Relaxed structures: P63/mmc NbSe2(0001) on Pnma NiGe(001)

7 cells of NbSe2(0001) on 4 of NiGe(001), with [11-20] along [010]; the film is strained by +4.3% and −4.2% in the plane and +0.3% along its normal. The learned potential PET-MAD placed the film on the substrate, for up to three pairs of terminations. DFT then relaxed up to 6 Å on each side of the interface, with the rest of the substrate held and the rest of the film rigid, and the same atoms of each slab alone.

The interface (32 Ge, 14 Nb, 32 Ni and 28 Se atoms), relaxed in r2SCAN+rVV10:
106
Lattice="3.4257 0 0 0 21.2608 0 0 0 35.84" pbc="T T F"
Ge 0.861 1.619 6.971
Ge 0.861 6.934 6.971
Ge 0.861 12.249 6.971
Ge 0.861 17.564 6.971
Ni 2.572 0.124 7.522
Ni 2.572 5.44 7.522
Ni 2.572 10.755 7.522
Ni 2.572 16.07 7.522
Ni 2.572 2.711 8.101
Ni 2.572 8.026 8.101
Ni 2.572 13.341 8.101
Ni 2.572 18.657 8.101
Ge 0.86 4.287 8.624
Ge 0.86 9.603 8.624
Ge 0.86 14.918 8.624
Ge 0.86 20.233 8.624
Ge 2.572 1.052 9.73
Ge 2.572 6.367 9.73
Ge 2.572 11.682 9.73
Ge 2.572 16.997 9.73
Ni 0.858 2.647 10.3
Ni 0.858 7.962 10.3
Ni 0.858 13.277 10.3
Ni 0.858 18.592 10.3
Ni 0.859 5.281 10.949
Ni 0.859 10.596 10.949
Ni 0.859 15.911 10.949
Ni 0.859 21.226 10.949
Ge 2.57 3.677 11.582
Ge 2.57 8.993 11.582
Ge 2.57 14.308 11.582
Ge 2.57 19.623 11.582
Ge 0.859 1.648 12.532
Ge 0.839 6.965 12.562
Ge 0.855 12.269 12.587
Ge 0.877 17.577 12.573
Ni 2.59 0.035 13.158
Ni 2.554 5.361 13.188
Ni 2.558 10.656 13.242
Ni 2.589 15.969 13.244
Ni 2.559 2.678 13.779
Ni 2.546 7.963 13.85
Ni 2.574 13.278 13.888
Ni 2.597 18.599 13.853
Ge 0.84 4.304 14.394
Ge 0.883 20.248 14.394
Ge 0.84 9.617 14.479
Ge 0.875 14.948 14.499
Ge 2.612 0.983 15.398
Ge 2.522 6.251 15.542
Ge 2.558 11.607 15.63
Ge 2.624 16.991 15.599
Ni 0.843 2.543 15.834
Ni 0.806 7.834 15.912
Ni 0.868 13.226 16.009
Ni 0.925 18.613 15.999
Ni 0.942 0.043 16.691
Ni 0.807 5.049 16.703
Ni 0.816 10.392 16.844
Ni 0.903 15.893 16.847
Ge 2.55 3.413 17.063
Ge 2.516 8.755 17.147
Ge 2.65 19.714 17.112
Ge 2.594 14.265 17.188
Se 1.46 1.233 19.023
Se 0.309 4.651 19.177
Se 0.739 10.637 19.286
Se 1.026 16.523 19.261
Se 2.29 7.666 19.383
Se 2.611 13.587 19.539
Se 2.956 19.523 19.501
Nb 3.324 2.421 20.663
Nb 2.052 5.546 20.91
Nb 0.601 8.66 21.026
Nb 2.47 11.491 21.042
Nb 2.779 17.458 21.011
Nb 1.308 20.723 21.006
Nb 0.925 14.674 21.121
Se 1.575 1.532 22.425
Se 0.251 4.402 22.445
Se 2.267 7.498 22.614
Se 2.985 19.62 22.613
Se 0.735 10.559 22.73
Se 2.606 13.536 22.709
Se 1.049 16.622 22.746
Se 3.388 0.357 25.648
Se 1.92 3.395 25.648
Se 0.451 6.432 25.648
Se 2.409 9.469 25.648
Se 0.941 12.506 25.648
Se 2.898 15.544 25.648
Se 1.43 18.581 25.648
Nb 0.162 2.368 27.293
Nb 2.12 5.405 27.293
Nb 0.651 8.443 27.293
Nb 2.609 11.48 27.293
Nb 1.141 14.517 27.293
Nb 3.098 17.554 27.293
Nb 1.63 20.592 27.293
Se 3.39 0.358 28.959
Se 1.922 3.395 28.959
Se 0.453 6.432 28.959
Se 2.411 9.47 28.959
Se 0.943 12.507 28.959
Se 2.9 15.544 28.959
Se 1.432 18.581 28.959

The strained slab of P63/mmc NbSe2(0001) alone (14 Nb and 28 Se atoms), relaxed in r2SCAN+rVV10:
42
Lattice="3.4257 0 0 0 21.2608 0 0 0 23.04" pbc="T T F"
Se 1.608 1.409 6.698
Se 0.14 4.447 6.698
Se 2.097 7.484 6.698
Se 0.629 10.521 6.698
Se 2.586 13.558 6.698
Se 1.118 16.596 6.698
Se 3.076 19.633 6.698
Nb 3.358 2.443 8.369
Nb 1.89 5.481 8.369
Nb 0.422 8.518 8.369
Nb 2.379 11.555 8.369
Nb 0.911 14.592 8.369
Nb 2.869 17.63 8.369
Nb 1.4 20.667 8.369
Se 1.601 1.413 10.021
Se 0.133 4.451 10.021
Se 2.09 7.488 10.021
Se 0.622 10.525 10.021
Se 2.579 13.563 10.021
Se 1.111 16.6 10.021
Se 3.069 19.637 10.021
Se 3.33 0.375 12.987
Se 1.862 3.412 12.987
Se 0.394 6.449 12.987
Se 2.352 9.487 12.987
Se 0.884 12.524 12.987
Se 2.841 15.561 12.987
Se 1.373 18.598 12.987
Nb 0.105 2.386 14.632
Nb 2.062 5.423 14.632
Nb 0.594 8.46 14.632
Nb 2.552 11.498 14.632
Nb 1.084 14.535 14.632
Nb 3.041 17.572 14.632
Nb 1.573 20.609 14.632
Se 3.332 0.375 16.298
Se 1.864 3.413 16.298
Se 0.396 6.45 16.298
Se 2.354 9.487 16.298
Se 0.885 12.524 16.298
Se 2.843 15.562 16.298
Se 1.375 18.599 16.298
